Relaxed structures from a DFT study of gaseous W(CO)2(PH3); name: dicarbonyl(phosphine)tungsten

They can include metastable forms and fragments. An ion may have rearranged or come apart. Learned potentials proposed many of the starting structures.

The neutral form of W(CO)2(PH3) (2 C, 3 H, 2 O, 1 P and 1 W atoms, singlet), relaxed in ωB97X-D3(BJ):
9
pbc="F F F"
W 0.354 -0.672 -1.379
C 1.787 0.182 -0.48
O 2.633 0.728 0.104
C -0.452 1.041 -1.472
O -0.938 2.099 -1.478
P -0.622 -0.825 0.689
H -2.008 -1.09 0.841
H -0.569 0.309 1.526
H -0.186 -1.773 1.65

The cation of W(CO)2(PH3) (2 C, 3 H, 2 O, 1 P and 1 W atoms, charge +1, doublet), relaxed in ωB97X-D3(BJ):
9
pbc="F F F"
W 0.248 -0.709 -1.367
C 1.818 0.151 -0.608
O 2.71 0.69 -0.144
C -0.325 1.143 -1.396
O -0.639 2.24 -1.361
P -0.769 -0.839 0.784
H -2.055 -1.401 0.884
H -0.931 0.354 1.504
H -0.057 -1.63 1.704

The anion of W(CO)2(PH3) (2 C, 3 H, 2 O, 1 P and 1 W atoms, charge -1, doublet), relaxed in ωB97X-D3(BJ):
9
pbc="F F F"
W 0.278 -0.827 -1.375
C 1.733 0.075 -0.557
O 2.621 0.646 -0.03
C -0.47 0.911 -1.512
O -0.929 1.997 -1.575
P -0.595 -0.732 0.737
H -1.985 -0.921 1.013
H -0.48 0.455 1.511
H -0.174 -1.603 1.789
